Relaxed surfaces of Rb2Ge4InAs7 (Cm)

Miller indices refer to the conventional cell with roughly a = 16.2 Å, b = 3.8 Å, c = 12.4 Å, beta = 89.6°. A slab's termination, or an adsorbate's site, needn't be the most stable one. Unless it was free, the lattice is the bulk crystal's, which may come from another functional.

A (100) slab (28 As, 16 Ge, 4 In and 8 Rb atoms), relaxed in r2SCAN+rVV10 with the first 28 atoms held:
56
Lattice="7.6351 0 0 0 12.4242 0 0 0 32.1381" pbc="T T F"
Ge 0 5.302 12.304
Ge 3.818 5.302 12.304
Ge 1.909 8.745 12.272
Ge 5.726 8.745 12.272
As 1.909 11.048 12.954
As 5.726 11.048 12.954
As 0 7.579 13.294
As 3.818 7.579 13.294
As 1.909 2.271 13.645
As 5.726 2.271 13.645
Ge 0 3.742 14.296
Ge 3.818 3.742 14.296
Rb 0 0 15.544
Rb 3.818 0 15.544
Rb 1.909 6.133 16.069
Rb 5.726 6.133 16.069
As 1.909 9.966 17.335
As 5.726 9.966 17.335
As 0 8.487 17.95
As 3.818 8.487 17.95
As 1.909 1.646 18.162
As 5.726 1.646 18.162
As 0 5.031 18.89
As 3.818 5.031 18.89
Ge 0 2.619 19.353
Ge 3.818 2.619 19.353
In 1.909 11.721 19.42
In 5.726 11.721 19.42
Rb 0 6.043 8.144
As 0 9.901 9.181
As 3.818 9.9 9.173
As 1.919 8.424 9.837
As 5.716 8.424 9.837
As 0 1.611 10.021
As 3.818 1.601 10.022
As 1.918 4.963 10.786
As 5.717 4.963 10.786
Ge 1.912 2.548 11.234
Ge 5.723 2.548 11.234
In 0 11.67 11.209
In 3.818 11.663 11.207
Ge 1.91 5.38 20.429
Ge 5.725 5.38 20.429
Ge 0 8.771 20.366
Ge 3.818 8.783 20.373
As 0 11.068 21.072
As 3.818 11.078 21.075
As 1.914 7.651 21.425
As 5.721 7.651 21.425
As 0 2.389 21.774
As 3.818 2.385 21.781
Ge 1.924 3.857 22.448
Ge 5.711 3.857 22.448
Rb 1.906 0.106 23.389
Rb 5.729 0.106 23.389
Rb 0 6.282 23.958

A (010) slab (42 As, 24 Ge, 6 In and 12 Rb atoms), relaxed in r2SCAN+rVV10:
84
Lattice="12.4242 0 0 0.1207 16.2381 0 0 0 25.4439" pbc="T T F"
Rb 3.825 8.772 6.909
As 1.593 11.54 7.303
Ge 9.531 1.808 7.639
As 10.55 4.18 7.571
As 7.391 12.988 7.722
Rb 0.453 15.77 7.663
As 5.201 1.944 7.939
As 2.31 5.929 7.936
As 10.709 10.376 7.973
As 3.996 14.708 8.081
In 0.667 3.988 8.22
Ge 7.306 2.802 8.312
Ge 3.517 12.407 8.439
Ge 9.605 12.415 8.36
As 3.97 5.465 9.609
Rb 12.474 7.94 9.577
As 4.937 10.746 9.635
Ge 3.932 2.995 9.738
Ge 8.973 9.854 9.659
In 0.588 12.022 9.655
As 1.646 2.146 9.763
Ge 7.198 11.76 9.769
Ge 9.964 4.017 9.947
As 10.925 13.686 9.947
Rb 6.832 15.631 9.859
As 7.567 4.565 9.967
As 10.227 1.632 10.135
As 2.687 14.251 10.081
Rb 6.284 7.618 11.283
As 2.602 6.043 11.58
As 1.564 10.571 11.62
In 0.951 3.905 11.694
As 11.103 5.345 11.651
As 10.369 10.02 11.705
As 4.912 2.044 11.817
Ge 3.871 11.34 11.777
Ge 7.166 3.05 11.867
Ge 10.018 12.445 11.886
As 7.607 12.934 11.902
Rb 0.324 16.064 11.933
Ge 8.706 1.045 12.035
As 4.187 13.757 11.965
Ge 8.766 9.164 13.409
As 7.546 4.815 13.541
As 4.126 5.638 13.479
Rb 0.263 7.945 13.511
Ge 9.957 4.326 13.558
As 4.973 10.163 13.627
Ge 7.227 11.169 13.577
As 10.309 1.901 13.739
Ge 3.811 3.221 13.667
In 1.012 12.024 13.75
As 1.504 2.452 13.824
As 11.163 13.464 13.793
As 2.662 14.162 13.863
Rb 6.345 15.737 14.161
As 10.287 9.751 15.309
As 2.627 6.132 15.362
As 10.865 5.567 15.497
Ge 10.024 12.136 15.497
As 7.627 12.684 15.477
Rb 6.772 7.512 15.585
Ge 7.137 3.641 15.675
As 1.707 10.265 15.681
Ge 3.992 11.114 15.706
Ge 8.913 1.735 15.785
As 4.876 2.627 15.808
In 0.528 3.903 15.789
As 4.03 13.584 15.834
Rb 12.535 16.059 15.867
Ge 3.457 4.288 17.005
Ge 9.545 4.296 17.084
Ge 7.366 10.922 17.132
In 0.728 12.107 17.224
As 3.935 6.589 17.363
As 10.649 2.257 17.471
As 5.261 10.063 17.505
As 2.371 14.049 17.507
As 7.33 4.869 17.722
Rb 0.392 7.651 17.78
Ge 9.591 9.927 17.805
As 10.61 12.299 17.873
As 1.532 3.421 18.141
Rb 3.765 0.653 18.534

A (100) slab (14 As, 8 Ge, 2 In and 4 Rb atoms), relaxed in r2SCAN+rVV10 with the first 13 atoms held:
28
Lattice="3.8175 0 0 0 12.4242 0 0 0 31.6127" pbc="T T F"
Ge 0 5.302 12.304
Ge 1.909 8.745 12.272
As 1.909 11.048 12.954
As 0 7.579 13.294
As 1.909 2.271 13.645
Ge 0 3.742 14.296
Rb 0 0 15.544
Rb 1.909 6.133 16.069
As 1.909 9.966 17.335
As 0 8.487 17.95
As 1.909 1.646 18.162
As 0 5.031 18.89
Ge 0 2.619 19.353
Rb 0 6.119 8.339
As 0 9.949 9.148
As 1.909 8.486 9.823
As 0 1.579 10.012
As 1.909 4.912 10.799
Ge 1.909 2.497 11.241
In 0 11.659 11.274
In 1.909 11.717 19.396
Ge 1.909 5.373 20.438
Ge 0 8.743 20.382
As 0 11.058 21.029
As 1.909 7.635 21.443
As 0 2.405 21.764
Ge 1.909 3.882 22.476
Rb 1.909 0.124 23.326

A (20-1) slab (28 As, 16 Ge, 4 In and 8 Rb atoms), relaxed in r2SCAN+rVV10 with the first 18 atoms held:
56
Lattice="7.6351 0 0 -1.9088 14.8924 0 0 0 29.4469" pbc="T T F"
As 1.909 12.904 12.113
As 5.726 12.904 12.113
As 0 1.912 13.302
As 3.818 1.912 13.302
Ge 1.909 14.501 13.986
Ge 5.726 14.501 13.986
Rb 1.909 4.477 14.723
Rb 5.726 4.477 14.723
As 1.909 10.519 14.786
As 5.726 10.519 14.786
As 0 14.081 15.478
As 3.818 14.081 15.478
Ge 0 11.633 15.89
Ge 3.818 11.633 15.89
As 0 7.284 16.021
As 3.818 7.284 16.021
Ge 1.909 8.749 16.489
Ge 5.726 8.749 16.489
As -0.001 5.837 7.942
As 3.818 6.177 7.923
Rb 0.014 0.163 8.076
As -1.124 9.431 8.612
As 1.137 9.428 8.605
Ge 1.793 7.081 9.05
Ge 5.842 7.084 9.05
As 1.936 2.803 9.263
As 5.698 2.801 9.258
Ge 3.817 4.346 9.624
Ge -0.001 4.223 9.735
As 0.002 13.813 10.791
As 3.816 13.816 10.791
Rb 3.817 9.938 11.46
In 1.921 1.528 11.579
In 5.713 1.537 11.578
Ge 1.906 6.957 11.603
Ge 5.728 6.957 11.604
As 3.817 5.378 11.823
As -0.001 5.366 11.894
Rb -0.002 9.829 12.072
As 3.776 3.276 17.669
As -0.007 3.4 17.69
In 3.853 5.898 18.379
In 0.181 6.251 18.414
Ge -0.003 11.399 18.401
Ge 3.821 11.406 18.411
Rb 1.88 14.423 18.385
Rb 5.736 14.435 18.38
As 1.919 9.824 18.675
As 5.718 9.816 18.685
As 5.695 2.408 18.968
As 1.873 2.49 19.069
As 5.775 6.367 20.074
Ge 6.785 4.192 20.237
As 2.035 6.232 20.224
Ge 1.603 3.971 21.124
Rb 0.097 8.804 21.379

A (40-1) slab (21 As, 12 Ge, 3 In and 6 Rb atoms), relaxed in r2SCAN+rVV10 with the first 23 atoms held:
42
Lattice="3.8175 0 0 -1.9088 26.1986 0 0 0 29.6784" pbc="T T F"
As 1.909 9.702 11.992
Ge 1.909 7.301 12.057
As 1.909 26.002 12.156
Rb 1.909 17.807 12.626
As 1.909 21.843 12.643
Ge 1.909 1.097 12.988
Ge 0 4.037 13.155
As 0 6.509 13.39
As 0 20.628 13.685
Rb 0 11.812 14.028
In 1.909 24.158 14.081
As 1.909 1.571 15.369
Ge 0 3.171 15.532
As 0 17.633 15.651
As 0 24.088 15.842
Ge 0 21.687 15.908
As 1.909 14.189 16.007
Rb 1.909 5.994 16.477
As 1.909 10.031 16.493
Ge 0 15.483 16.838
Ge 1.909 18.423 17.005
As 1.909 20.895 17.24
As 0 8.815 17.535
As 1.909 15.041 7.845
As 0 11.594 8.267
As 0 7.488 8.724
Rb 0 3.61 9.068
Ge 1.909 12.895 9.093
Ge 0 15.628 9.266
As 1.909 6.305 9.81
In 0 9.804 10.206
As 1.909 13.402 11.497
Ge 0 14.984 11.694
As 1.909 3.235 11.841
Rb 1.909 26.056 17.645
In 1.909 12.309 17.924
As 0 16.034 19.193
Ge 1.909 17.66 19.415
As 0 12.165 19.705
Ge 0 9.757 19.829
As 1.909 8.44 20.457
Rb 1.909 14.345 21.367

A (40-1) slab (21 As, 12 Ge, 3 In and 6 Rb atoms), relaxed in r2SCAN+rVV10 with the first 23 atoms held:
42
Lattice="3.8175 0 0 -1.9088 26.1986 0 0 0 29.6784" pbc="T T F"
As 1.909 9.702 11.992
Ge 1.909 7.301 12.057
As 1.909 26.002 12.156
Rb 1.909 17.807 12.626
As 1.909 21.843 12.643
Ge 1.909 1.097 12.988
Ge 0 4.037 13.155
As 0 6.509 13.39
As 0 20.628 13.685
Rb 0 11.812 14.028
In 1.909 24.158 14.081
As 1.909 1.571 15.369
Ge 0 3.171 15.532
As 0 17.633 15.651
As 0 24.088 15.842
Ge 0 21.687 15.908
As 1.909 14.189 16.007
Rb 1.909 5.994 16.477
As 1.909 10.031 16.493
Ge 0 15.483 16.838
Ge 1.909 18.423 17.005
As 1.909 20.895 17.24
As 0 8.815 17.535
As 1.909 15.047 7.857
As 0 11.599 8.268
As 0 7.492 8.72
Rb 0 3.615 9.067
Ge 1.909 12.898 9.103
Ge 0 15.63 9.28
As 1.909 6.309 9.808
In 0 9.805 10.203
As 1.909 13.402 11.507
Ge 0 14.984 11.708
As 1.909 3.234 11.84
Rb 1.909 26.056 17.649
In 1.909 12.307 17.924
As 0 16.032 19.194
Ge 1.909 17.659 19.415
As 0 12.138 19.714
Ge 0 9.718 19.844
As 1.909 8.46 20.587
Rb 1.909 14.333 21.369
